Relaxed surfaces of ReTi2Zr6 (R-3)

Miller indices refer to the conventional cell with roughly a = 8.5 Å, c = 9.0 Å. A slab's termination, or an adsorbate's site, needn't be the most stable one. Unless it was free, the lattice is the bulk crystal's, which may come from another functional.

A (0001) slab (4 Re, 8 Ti and 24 Zr atoms), relaxed in r2SCAN:
36
Lattice="8.3213 0 0 4.1607 7.2065 0 0 0 26.2517" pbc="T T F"
Zr 2.676 0.087 7.592
Zr 6.908 2.274 7.592
Zr 2.898 4.845 7.592
Re 0 0 8.498
Ti 8.321 4.804 8.933
Ti 4.161 2.402 9.061
Zr 9.608 2.317 9.174
Zr 5.524 4.934 9.174
Zr 9.832 7.163 9.174
Zr 2.899 0.031 10.634
Zr 6.845 2.495 10.634
Zr 2.738 4.681 10.634
Ti 0 0 11.079
Re 8.321 4.804 11.505
Ti 4.161 2.402 12.167
Zr 9.59 2.43 12.41
Zr 5.631 4.893 12.41
Zr 9.743 7.09 12.41
Zr 2.739 0.116 13.842
Zr 6.851 2.314 13.842
Zr 2.892 4.776 13.842
Ti 8.321 4.804 14.084
Re 4.161 2.402 14.747
Ti 0 0 15.173
Zr 9.744 2.526 15.618
Zr 5.637 4.711 15.618
Zr 9.583 7.176 15.618
Zr 2.65 0.044 17.077
Zr 6.958 2.273 17.077
Zr 2.874 4.89 17.077
Ti 8.321 4.804 17.191
Ti 4.161 2.402 17.319
Re 0 0 17.753
Zr 9.584 2.361 18.659
Zr 5.574 4.932 18.659
Zr 9.806 7.119 18.659

A (2-1-13) slab (5 Re, 10 Ti and 30 Zr atoms), relaxed in r2SCAN:
45
Lattice="5.7509 0 0 -0.2694 13.0954 0 0 0 25.8987" pbc="T T F"
Zr 3.908 12.454 7.631
Zr 2.113 3.956 7.786
Zr 0.384 7.821 7.876
Zr 3.277 6.745 8.007
Zr 5.069 2.435 8.118
Zr 1.01 11.118 8.143
Re 5.55 5.187 8.213
Ti 3.82 9.717 8.392
Ti 2.137 1.019 8.507
Ti 1.33 5.958 10.109
Zr 0.179 0.022 10.305
Zr 3.962 4.559 10.261
Zr 1.851 8.895 10.316
Zr 2.759 11.855 10.449
Zr 0.977 3.049 10.528
Re 5.221 10.367 10.45
Zr 4.65 7.604 10.576
Ti 3.781 1.768 10.857
Ti 0.886 11 12.583
Zr 0.041 5.122 12.808
Zr 3.702 9.767 12.81
Zr 1.834 0.9 12.864
Re 5.212 2.396 12.949
Zr 2.839 3.892 13.035
Zr 0.702 8.12 13.088
Zr 4.363 12.766 13.09
Ti 3.518 6.888 13.316
Ti 0.892 3.025 15.042
Zr 5.506 10.283 15.323
Zr 3.697 1.743 15.371
Zr 1.645 6.032 15.449
Re 4.934 7.521 15.448
Zr 0.712 0.234 15.637
Zr 4.495 4.77 15.594
Zr 2.553 8.992 15.582
Ti 3.074 11.93 15.79
Ti 2.536 3.774 17.391
Ti 0.584 8.171 17.507
Re 4.605 12.701 17.686
Zr 5.355 2.358 17.781
Zr 3.394 6.77 17.755
Zr 1.127 11.142 17.891
Zr 4.02 10.067 18.022
Zr 2.561 0.837 18.113
Zr 0.496 5.433 18.268

A (01-12) slab (3 Re, 6 Ti and 18 Zr atoms), relaxed in r2SCAN with the first 9 atoms held:
27
Lattice="5.7509 0 0 0 8.3213 0 0 0 25.8073" pbc="T T F"
Zr 4.368 1.479 11.461
Zr 1.574 2.728 11.633
Re 4.943 4.161 12.141
Zr 2.561 5.593 12.65
Zr 5.518 6.842 12.822
Ti 3.223 0 13.898
Zr 0.421 1.249 14.058
Zr 3.445 2.912 14.186
Ti 0.643 4.161 14.346
Zr 4.654 5.693 7.681
Zr 1.803 7.133 7.849
Re 5.227 8.204 8.457
Zr 2.996 1.51 8.664
Zr 0.077 2.551 8.918
Ti 3.548 4.166 9.931
Zr 0.668 5.432 10.054
Zr 3.655 7.052 10.26
Ti 1.032 0.047 10.482
Zr 4.2 5.637 15.395
Zr 1.356 6.915 15.635
Re 4.646 8.32 16.093
Zr 2.255 1.341 16.654
Zr 5.13 2.736 16.787
Ti 2.249 4.269 16.881
Zr 3.077 6.951 18.041
Zr 0.161 5.553 18.134
Ti 0.237 8.288 18.214

A (11-23) slab (10 Re, 20 Ti and 60 Zr atoms), relaxed in r2SCAN:
90
Lattice="11.5019 0 0 0.2694 13.0954 0 0 0 27.5849" pbc="T T F"
Ti 4.425 8.552 8.021
Ti 10.166 8.559 8.053
Zr 7.38 9.668 8.423
Zr 9.194 1.218 8.531
Zr 3.12 0.98 8.638
Zr 5.237 5.624 8.623
Zr 1.724 10.066 8.564
Zr 10.977 5.696 8.658
Zr 0.442 2.346 8.901
Zr 4.729 11.215 8.916
Zr 10.31 11.235 8.913
Re 1.036 12.813 8.89
Zr 6.318 2.088 9.019
Zr 2.429 6.844 9.132
Zr 8.22 6.776 9.175
Ti 7.676 12.431 9.796
Re 5.8 7.911 10.03
Re 11.524 7.956 10.066
Ti 4.069 3.41 10.327
Ti 9.802 3.479 10.372
Ti 2.556 12.036 10.709
Zr 6.919 4.558 10.849
Zr 1.192 4.621 10.856
Zr 3.359 9.147 10.926
Zr 9.088 9.238 10.911
Zr 4.937 0.363 11.025
Zr 10.683 0.302 11.057
Zr 0.514 10.255 11.518
Zr 6.294 10.311 11.453
Zr 2.063 1.649 11.567
Zr 7.894 1.612 11.593
Zr 4.257 6.089 11.554
Zr 9.995 6.149 11.623
Ti 7.225 7.255 12.147
Ti 1.474 7.25 12.151
Re 11.175 2.796 12.447
Re 5.465 2.772 12.459
Ti 9.79 11.359 13.019
Ti 4.108 11.281 13.084
Zr 3.104 3.972 13.423
Zr 8.855 3.976 13.431
Zr 7.038 12.504 13.461
Zr 4.904 8.341 13.629
Zr 10.658 8.38 13.637
Zr 1.239 12.552 13.569
Zr 6.056 5.086 13.947
Zr 3.974 0.915 14.016
Zr 0.308 5.126 13.956
Zr 9.676 0.963 14.124
Zr 2.108 9.495 14.162
Zr 7.859 9.491 14.154
Ti 1.104 2.186 14.501
Ti 6.924 2.108 14.566
Re 5.539 10.671 15.137
Re 11.249 10.695 15.125
Ti 3.738 6.217 15.434
Ti 9.489 6.212 15.438
Zr 6.719 7.318 15.962
Zr 0.955 7.378 16.031
Zr 3.149 11.818 16.018
Zr 8.82 11.855 15.992
Zr 4.698 3.211 16.067
Zr 10.42 3.155 16.132
Zr 5.762 0.07 16.528
Zr 0.006 0.009 16.56
Zr 7.626 4.229 16.674
Zr 1.854 4.32 16.658
Zr 4.02 8.846 16.728
Zr 9.795 8.909 16.736
Ti 2.656 1.431 16.875
Ti 6.912 9.988 17.213
Ti 1.143 10.056 17.258
Re 5.19 5.51 17.519
Re 10.914 5.556 17.555
Ti 9.038 1.036 17.788
Zr 8.494 6.691 18.41
Zr 2.783 6.623 18.452
Zr 10.396 11.379 18.566
Re 4.176 0.654 18.695
Zr 6.404 2.232 18.672
Zr 0.483 2.252 18.669
Zr 4.771 11.121 18.684
Zr 5.737 7.771 18.927
Zr 2.092 12.487 18.947
Zr 3.488 3.401 19.021
Zr 11.477 7.843 18.962
Zr 7.52 12.249 19.053
Zr 9.334 3.799 19.162
Ti 6.548 4.908 19.532
Ti 0.788 4.915 19.564
